Relaxed structures from a DFT study of a proton bound to N at the 180° domain wall on (10-10) in wurtzite GaN

They can include metastable forms and reference structures, such as a clean host or a free molecule. Learned potentials proposed many of the starting structures, and made any amorphous part.

The defect with the wall at one place (Ga108HN108, charge +1), relaxed in r2SCAN+rVV10:
217
Lattice="10.3488 0 0 0 9.5308 0 0.0003 1.5883 24.8542" pbc="T T T"
N 2.859 2.295 0.975
Ga 4.838 2.294 0.982
N 8.033 2.295 0.971
Ga 10.012 2.295 0.981
N 2.859 5.472 0.975
Ga 4.838 5.472 0.982
N 8.033 5.472 0.971
Ga 10.012 5.471 0.981
N 2.859 8.648 0.975
Ga 4.838 8.649 0.982
N 8.033 8.649 0.972
Ga 10.012 8.649 0.981
Ga 7.406 0.706 1.848
Ga 7.406 3.883 1.848
Ga 7.406 7.06 1.848
N 0.291 0.706 1.868
Ga 2.231 0.706 1.852
N 5.466 0.706 1.868
N 0.291 3.883 1.868
Ga 2.231 3.883 1.852
N 5.466 3.883 1.867
N 0.291 7.06 1.868
Ga 2.231 7.06 1.852
N 5.466 7.06 1.867
N 2.867 0.706 3.699
Ga 4.812 0.706 3.699
N 8.042 0.706 3.695
Ga 9.987 0.706 3.7
N 2.867 3.883 3.7
Ga 4.812 3.883 3.698
N 8.042 3.883 3.694
Ga 9.988 3.883 3.701
N 2.867 7.06 3.7
Ga 4.812 7.06 3.698
N 8.042 7.06 3.694
Ga 9.988 7.06 3.701
N 0.28 2.294 4.616
Ga 2.23 2.294 4.608
N 5.455 2.295 4.612
Ga 7.405 2.295 4.602
N 0.281 5.472 4.615
Ga 2.23 5.471 4.609
N 5.455 5.471 4.61
Ga 7.405 5.471 4.601
N 0.28 8.649 4.615
Ga 2.23 8.649 4.608
N 5.455 8.648 4.612
Ga 7.405 8.648 4.602
Ga 4.813 2.295 6.438
N 8.039 2.295 6.446
Ga 9.988 2.294 6.443
Ga 4.813 5.471 6.434
N 8.041 5.471 6.444
Ga 9.99 5.471 6.441
Ga 4.813 8.648 6.438
N 8.039 8.648 6.445
Ga 9.988 8.649 6.443
N 2.865 2.294 6.453
N 2.864 5.471 6.456
N 2.865 8.649 6.453
Ga 7.399 0.706 7.345
Ga 7.401 3.885 7.348
Ga 7.401 7.058 7.348
N 0.277 0.706 7.37
Ga 2.224 0.706 7.358
N 5.449 0.706 7.361
N 0.278 3.882 7.366
Ga 2.225 3.881 7.361
N 5.452 3.885 7.358
N 0.278 7.061 7.366
Ga 2.225 7.062 7.361
N 5.451 7.058 7.358
N 2.854 0.706 9.21
Ga 4.801 0.706 9.18
N 8.04 0.706 9.191
Ga 9.987 0.706 9.195
N 2.856 3.876 9.212
Ga 4.805 3.894 9.177
N 8.041 3.887 9.193
Ga 9.991 3.888 9.189
Ga 4.805 7.049 9.177
N 2.856 7.067 9.212
N 8.041 7.056 9.193
Ga 9.991 7.055 9.189
N 0.263 2.295 10.133
Ga 2.214 2.286 10.124
N 5.456 2.297 10.084
Ga 7.394 2.298 10.07
N 0.275 5.471 10.119
Ga 2.219 5.471 10.109
N 5.444 5.471 10.119
Ga 7.393 5.472 10.099
N 0.263 8.648 10.133
N 5.456 8.646 10.084
Ga 7.394 8.645 10.07
Ga 2.214 8.657 10.124
N 7.973 2.294 11.941
Ga 4.868 2.384 11.899
Ga 9.908 2.352 11.935
N 8.057 5.471 11.937
Ga 4.868 8.559 11.899
N 7.973 8.649 11.941
Ga 9.908 8.591 11.935
N 2.906 2.307 11.956
N 2.859 5.471 11.956
Ga 4.798 5.471 11.958
Ga 9.997 5.471 11.957
N 2.906 8.636 11.956
H 1.042 10.237 12.427
N 0.257 3.878 12.847
Ga 2.241 3.877 12.844
Ga 7.419 3.907 12.842
Ga 7.419 7.036 12.842
N 0.257 7.065 12.847
Ga 2.241 7.066 12.844
N 0.103 10.237 12.821
Ga 7.378 10.237 12.834
N 5.451 3.908 12.856
N 5.451 7.035 12.856
N 5.246 10.237 12.882
Ga 3.037 10.237 12.995
Ga 0.338 3.883 14.795
N 2.317 3.881 14.78
Ga 5.523 3.887 14.803
N 7.503 3.882 14.777
Ga 0.338 7.06 14.795
N 2.317 7.061 14.78
Ga 5.523 7.056 14.803
N 7.503 7.061 14.777
Ga 0.411 10.237 14.755
N 2.376 10.237 14.77
N 7.482 10.237 14.752
Ga 5.532 10.237 14.851
Ga 2.955 2.32 15.697
N 4.892 2.302 15.686
Ga 8.138 2.292 15.653
N 10.084 2.271 15.651
Ga 2.947 5.472 15.664
N 4.889 5.471 15.678
Ga 8.124 5.471 15.669
N 10.063 5.471 15.675
Ga 2.955 8.623 15.697
N 4.892 8.641 15.686
Ga 8.138 8.651 15.653
N 10.084 8.672 15.651
Ga 0.363 2.29 17.514
N 2.31 2.293 17.512
Ga 5.55 2.299 17.532
N 7.496 2.291 17.488
Ga 0.368 5.472 17.518
N 2.314 5.471 17.502
Ga 5.54 5.471 17.524
N 7.485 5.471 17.501
N 2.31 8.65 17.512
Ga 5.55 8.644 17.532
Ga 0.363 8.653 17.514
N 7.496 8.652 17.488
Ga 2.948 3.886 18.43
N 4.898 3.884 18.424
Ga 8.124 3.883 18.419
N 10.073 3.88 18.412
Ga 2.948 7.057 18.43
N 4.898 7.059 18.424
Ga 8.124 7.06 18.419
N 10.073 7.063 18.412
Ga 2.953 10.237 18.432
N 4.902 10.237 18.421
Ga 8.126 10.237 18.421
N 10.074 10.237 18.418
N 7.484 3.881 20.248
N 7.484 7.061 20.248
N 7.484 10.237 20.249
Ga 0.359 3.882 20.261
N 2.308 3.883 20.256
Ga 5.535 3.884 20.268
Ga 0.359 7.061 20.261
N 2.308 7.06 20.256
Ga 5.535 7.059 20.268
Ga 0.361 10.237 20.264
N 2.31 10.237 20.256
Ga 5.535 10.237 20.268
Ga 2.951 2.295 21.17
N 4.897 2.295 21.172
Ga 8.126 2.294 21.165
N 10.071 2.294 21.168
Ga 2.951 5.471 21.17
N 4.896 5.471 21.173
Ga 8.126 5.471 21.163
N 10.071 5.471 21.165
Ga 2.951 8.648 21.17
N 4.897 8.648 21.172
Ga 8.126 8.649 21.165
N 10.071 8.649 21.169
Ga 0.358 2.295 23.017
N 2.298 2.295 23.001
Ga 5.533 2.295 23.02
N 7.473 2.294 22.997
Ga 0.358 5.471 23.015
N 2.298 5.471 23.001
Ga 5.533 5.471 23.02
N 7.473 5.471 22.995
Ga 0.358 8.648 23.017
N 2.298 8.648 23.001
Ga 5.533 8.648 23.02
N 7.473 8.649 22.997
Ga 2.925 3.883 23.889
N 4.905 3.883 23.894
Ga 8.1 3.883 23.884
N 10.079 3.883 23.892
Ga 2.925 7.06 23.889
N 4.905 7.06 23.894
Ga 8.101 7.06 23.884
N 10.079 7.059 23.892
Ga 2.925 10.237 23.888
N 4.905 10.237 23.894
Ga 8.101 10.237 23.885
N 10.08 10.237 23.892

The defect with the wall at one place (Ga108HN108, charge +1), relaxed in r2SCAN+rVV10:
217
Lattice="10.3488 0 0 0 9.5308 0 0.0003 1.5883 24.8542" pbc="T T T"
N 2.863 2.291 0.973
Ga 4.841 2.291 0.985
N 8.036 2.291 0.974
Ga 10.015 2.29 0.984
N 2.862 5.469 0.973
Ga 4.841 5.469 0.985
N 8.036 5.468 0.974
Ga 10.015 5.469 0.985
N 2.862 8.646 0.972
Ga 4.841 8.646 0.984
N 8.037 8.646 0.972
Ga 10.015 8.646 0.983
N 0.297 0.702 1.864
Ga 2.237 0.703 1.851
N 5.471 0.703 1.866
Ga 7.411 0.703 1.852
N 0.297 3.88 1.862
Ga 2.236 3.88 1.85
N 5.471 3.88 1.865
Ga 7.41 3.88 1.852
N 0.297 7.058 1.862
Ga 2.237 7.057 1.851
N 5.471 7.057 1.865
Ga 7.41 7.057 1.852
N 2.878 0.703 3.693
Ga 4.822 0.703 3.701
N 8.052 0.703 3.694
Ga 9.997 0.703 3.699
N 2.878 3.879 3.692
Ga 4.822 3.879 3.7
N 8.052 3.879 3.693
Ga 9.996 3.879 3.696
N 2.878 7.058 3.692
Ga 4.822 7.057 3.7
N 8.051 7.057 3.693
Ga 9.996 7.058 3.697
N 0.293 2.292 4.605
Ga 2.242 2.291 4.603
N 5.467 2.291 4.61
Ga 7.416 2.291 4.604
N 0.293 5.468 4.6
Ga 2.243 5.468 4.6
N 5.467 5.468 4.608
Ga 7.416 5.468 4.603
N 0.293 8.645 4.606
Ga 2.243 8.645 4.603
N 5.467 8.645 4.61
Ga 7.416 8.645 4.605
N 2.882 2.292 6.441
Ga 4.83 2.292 6.44
N 8.056 2.292 6.444
Ga 10.004 2.292 6.434
N 2.883 5.468 6.437
Ga 4.83 5.468 6.438
N 8.055 5.468 6.442
Ga 10.003 5.468 6.426
N 2.882 8.645 6.442
Ga 4.83 8.645 6.441
N 8.056 8.645 6.444
Ga 10.004 8.644 6.434
N 0.297 0.703 7.35
Ga 2.245 0.703 7.348
N 0.296 3.884 7.346
Ga 2.245 3.882 7.346
N 0.296 7.052 7.346
Ga 2.245 7.054 7.346
N 5.47 0.703 7.36
Ga 7.418 0.703 7.351
N 5.47 3.88 7.36
Ga 7.417 3.88 7.351
N 5.469 7.056 7.359
Ga 7.417 7.056 7.351
N 2.883 0.703 9.191
Ga 4.833 0.703 9.187
N 8.061 0.703 9.194
Ga 10.008 0.703 9.172
N 2.885 3.885 9.186
Ga 4.832 3.882 9.186
N 8.057 3.881 9.194
Ga 10.005 3.891 9.166
Ga 10.005 7.045 9.165
N 2.885 7.051 9.186
Ga 4.833 7.054 9.186
N 8.057 7.055 9.194
N 0.299 2.303 10.078
Ga 2.25 2.298 10.087
N 5.474 2.292 10.109
Ga 7.417 2.291 10.095
N 0.292 5.468 10.113
Ga 2.243 5.468 10.1
N 5.467 5.468 10.117
Ga 7.415 5.468 10.102
N 0.299 8.632 10.075
Ga 2.25 8.638 10.086
N 5.474 8.644 10.109
Ga 7.417 8.646 10.094
N 2.903 2.311 11.926
Ga 4.85 2.301 11.938
Ga 9.991 2.347 11.879
N 2.87 5.468 11.948
Ga 4.822 5.468 11.943
N 8.052 5.468 11.947
Ga 10.001 5.468 11.942
N 2.903 8.626 11.926
Ga 4.85 8.636 11.938
Ga 9.991 8.587 11.876
N 8.053 2.293 11.951
N 8.054 8.644 11.95
N 0.382 10.232 12.613
Ga 2.233 3.879 12.849
Ga 2.233 7.058 12.849
Ga 2.332 10.234 12.796
N 0.282 3.874 12.873
N 5.457 3.884 12.875
Ga 7.398 3.886 12.851
Ga 7.398 7.05 12.851
N 0.282 7.062 12.872
N 5.457 7.052 12.875
N 5.472 10.233 12.875
Ga 7.423 10.233 12.851
H 0.144 10.22 13.593
N 2.853 3.877 14.697
Ga 4.795 3.889 14.709
N 8.036 3.879 14.694
Ga 9.971 3.886 14.707
Ga 4.796 7.048 14.709
N 2.853 7.061 14.696
N 8.036 7.059 14.694
Ga 9.971 7.052 14.707
N 2.85 10.234 14.673
Ga 4.805 10.234 14.709
N 7.99 10.234 14.748
Ga 9.761 10.236 15.333
N 0.258 2.319 15.647
Ga 2.255 2.286 15.59
N 5.394 2.297 15.608
Ga 7.344 2.335 15.591
N 0.252 5.469 15.595
Ga 2.233 5.469 15.585
N 5.432 5.469 15.597
Ga 7.411 5.469 15.586
N 0.258 8.62 15.646
N 5.394 8.64 15.608
Ga 7.344 8.603 15.591
Ga 2.255 8.652 15.589
N 2.336 2.293 17.53
N 7.482 2.294 17.525
Ga 0.332 5.469 17.546
N 2.31 5.469 17.523
Ga 5.512 5.469 17.544
N 7.492 5.469 17.523
N 2.336 8.645 17.53
N 7.482 8.643 17.525
Ga 0.383 2.329 17.622
Ga 5.495 2.293 17.56
Ga 0.383 8.608 17.622
Ga 5.495 8.644 17.56
Ga 2.951 3.892 18.419
N 4.886 3.886 18.432
Ga 8.111 3.882 18.416
N 10.054 3.896 18.449
Ga 2.951 7.045 18.419
N 10.054 7.042 18.449
N 4.886 7.051 18.432
Ga 8.111 7.056 18.416
Ga 2.953 10.234 18.427
N 4.885 10.234 18.437
Ga 8.104 10.234 18.418
N 10.059 10.234 18.41
Ga 0.361 3.89 20.292
N 2.306 3.881 20.253
Ga 5.535 3.882 20.278
N 7.481 3.881 20.254
Ga 0.361 7.048 20.292
N 2.306 7.056 20.253
Ga 5.535 7.055 20.278
N 7.481 7.056 20.254
Ga 0.356 10.234 20.283
N 2.302 10.234 20.254
Ga 5.536 10.234 20.282
N 7.483 10.234 20.254
Ga 2.948 2.293 21.169
N 4.893 2.292 21.173
Ga 8.121 2.294 21.169
N 10.067 2.292 21.172
Ga 2.95 5.468 21.172
N 4.894 5.468 21.176
Ga 8.119 5.468 21.171
N 10.065 5.469 21.188
Ga 2.948 8.644 21.169
N 4.893 8.645 21.173
Ga 8.121 8.643 21.169
N 10.067 8.645 21.172
Ga 0.359 2.291 23.025
N 2.298 2.292 22.999
Ga 5.533 2.292 23.024
N 7.472 2.292 22.999
Ga 0.359 5.468 23.034
N 2.298 5.468 23.002
Ga 5.533 5.468 23.026
N 7.472 5.468 23.002
Ga 0.359 8.646 23.025
N 2.298 8.645 22.999
Ga 5.533 8.645 23.024
N 7.472 8.645 22.999
Ga 2.927 3.879 23.89
N 4.905 3.879 23.894
Ga 8.1 3.88 23.89
N 10.079 3.878 23.895
Ga 2.927 7.057 23.89
N 4.905 7.057 23.894
Ga 8.1 7.057 23.89
N 10.079 7.059 23.895
Ga 2.927 10.234 23.888
N 4.905 10.234 23.893
Ga 8.1 10.234 23.889
N 10.079 10.234 23.892
